Relaxed surfaces of ZrIn2 (I41/amd)

Miller indices refer to the conventional cell with roughly a = 4.4 Å, c = 27.4 Å. A slab's termination, or an adsorbate's site, needn't be the most stable one. Unless it was free, the lattice is the bulk crystal's, which may come from another functional.

A (116) slab (32 In and 16 Zr atoms), relaxed in r2SCAN:
48
Lattice="6.2317 0 0 0 16.5724 0 0 0 22.9104" pbc="T T F"
In 1.495 4.534 7.345
In 3.015 7.355 7.33
In 6.143 7.389 7.297
In 0.063 12.82 7.345
In 4.774 15.641 7.33
In 1.647 15.675 7.297
In 3.232 1.944 7.472
In 4.557 10.23 7.472
Zr 0.1 1.752 7.728
Zr 1.458 10.038 7.728
Zr 4.672 4.705 7.832
Zr 3.118 12.992 7.832
Zr 3.163 0.04 10.137
In 4.658 2.765 10.131
In 0.03 5.7 10.139
In 3.084 5.675 10.116
Zr 4.627 8.326 10.137
In 3.131 11.051 10.131
In 1.528 13.986 10.139
In 4.706 13.961 10.116
In 0.034 0.172 10.222
Zr 1.578 2.999 10.242
In 1.524 8.458 10.222
Zr 6.211 11.285 10.242
In 1.524 1.085 12.688
Zr 1.578 6.543 12.669
In 0.034 9.371 12.688
Zr 6.211 14.83 12.669
Zr 4.627 1.217 12.773
In 0.03 3.842 12.771
In 3.084 3.868 12.795
In 4.658 6.777 12.779
Zr 3.163 9.503 12.773
In 1.528 12.128 12.771
In 4.706 12.154 12.795
In 3.131 15.064 12.779
Zr 4.672 4.837 15.079
Zr 3.118 13.123 15.079
Zr 0.1 7.791 15.182
Zr 1.458 16.077 15.182
In 3.232 7.598 15.439
In 4.557 15.884 15.439
In 3.015 2.187 15.58
In 6.143 2.154 15.613
In 1.495 5.008 15.565
In 1.647 10.44 15.613
In 4.774 10.474 15.58
In 0.063 13.295 15.565

A (118) slab (40 In and 20 Zr atoms), relaxed in r2SCAN with the first 24 atoms held:
60
Lattice="6.2317 0 0 3.1158 18.5095 0 0 0 26.2567" pbc="T T F"
In 1.558 2.765 10.955
In 4.674 2.783 10.971
Zr 6.232 5.384 11.233
In 3.116 5.605 11.434
In 1.558 8.15 11.645
Zr 4.674 8.37 11.846
In 3.116 10.989 12.123
In 6.232 10.971 12.107
Zr 7.79 13.59 12.385
In 4.674 13.81 12.586
In 6.232 16.355 12.797
Zr 3.116 16.576 12.998
In 1.558 0.685 13.275
In 4.674 0.667 13.259
Zr 3.116 3.286 13.537
In 6.232 3.507 13.738
In 4.674 6.052 13.948
Zr 1.558 6.272 14.149
In 3.116 8.873 14.411
In 6.232 8.891 14.427
Zr 4.674 11.491 14.688
In 7.79 11.712 14.889
In 3.116 14.257 15.1
Zr 6.232 14.478 15.301
In 2.972 15.392 7.507
In 6.176 15.442 7.533
In 4.58 18.132 7.714
In 3.177 2.163 8.049
Zr 7.696 17.94 8.04
In 1.657 4.886 8.412
In 4.75 4.918 8.355
Zr 6.236 2.219 8.53
In 6.345 7.694 8.913
Zr 3.219 7.472 9.156
In 4.617 10.241 9.161
In 6.188 12.95 9.548
In 3.066 12.971 9.479
Zr 7.802 10.352 9.654
Zr 4.607 15.584 10.101
In 7.75 15.843 10.292
In 3.148 18.398 10.509
Zr 3.085 0.142 10.691
In 4.578 17.011 15.613
In 7.768 17.06 15.616
Zr 6.188 1.208 15.829
In 3.083 1.452 15.973
In 1.553 4.094 16.376
Zr 4.651 4.159 16.393
Zr 7.808 9.473 16.871
In 3.117 6.81 17.032
In 6.183 6.83 17.022
In 4.627 9.611 17.358
Zr 3.202 12.391 17.38
In 6.325 12.157 17.601
Zr 6.151 17.693 17.997
In 7.848 14.998 18.132
In 4.702 14.974 18.201
Zr 1.332 1.962 18.42
In 3.058 17.792 18.512
In 4.454 1.934 18.611

A (114) slab (32 In and 16 Zr atoms), relaxed in r2SCAN:
48
Lattice="6.2317 0 0 3.1158 15.0366 0 0 0 26.3327" pbc="T T F"
In 4.615 12.843 7.618
In 6.272 10.162 7.799
Zr 3.076 10.322 8.243
In 4.624 7.661 8.367
In 6.183 4.898 8.641
In 3.061 4.863 8.694
Zr 7.74 7.548 8.662
In 1.515 2.136 9.102
In 6.345 14.72 9.529
Zr 4.717 2.368 9.599
Zr 3.242 14.415 9.835
In 7.635 11.956 10.047
In 4.618 11.711 10.411
In 3.144 8.924 10.857
Zr 6.22 9.167 10.939
Zr 4.637 6.26 11.321
In 1.544 6.41 11.396
In 3.116 3.671 11.715
In 6.3 3.705 11.73
In 4.683 0.809 12.138
Zr 1.61 1.069 12.209
Zr 6.255 13.131 12.562
In 3.147 13.338 12.674
In 7.874 10.556 13.051
In 4.758 10.478 13.282
In 6.263 7.696 13.659
Zr 3.139 7.903 13.77
Zr 1.61 4.929 14.124
In 4.683 5.189 14.195
In 3.116 2.327 14.617
In 6.3 2.293 14.603
In 4.66 14.624 14.937
Zr 7.753 14.774 15.012
Zr 3.104 11.867 15.394
In 6.26 12.111 15.476
In 7.733 9.323 15.922
In 4.519 9.078 16.285
Zr 6.358 6.619 16.498
Zr 4.717 3.63 16.733
In 3.229 6.314 16.804
In 1.515 3.861 17.23
In 3.061 1.134 17.639
In 6.183 1.099 17.691
Zr 4.624 13.486 17.671
In 7.74 13.373 17.966
Zr 6.192 10.712 18.089
In 3.156 10.873 18.534
In 7.731 8.191 18.715

A (001) slab (8 In and 4 Zr atoms), relaxed in r2SCAN:
12
Lattice="4.4065 0 0 0 4.4065 0 0 0 26.6611" pbc="T T F"
In 0 0 7.372
Zr 2.203 2.203 7.869
In 2.203 0 9.891
In 0 2.203 9.902
Zr 2.203 2.203 12.052
In 0 0 12.294
In 0 2.203 14.367
Zr 2.203 0 14.609
In 0 0 16.759
In 2.203 2.203 16.77
Zr 2.203 0 18.792
In 0 2.203 19.289
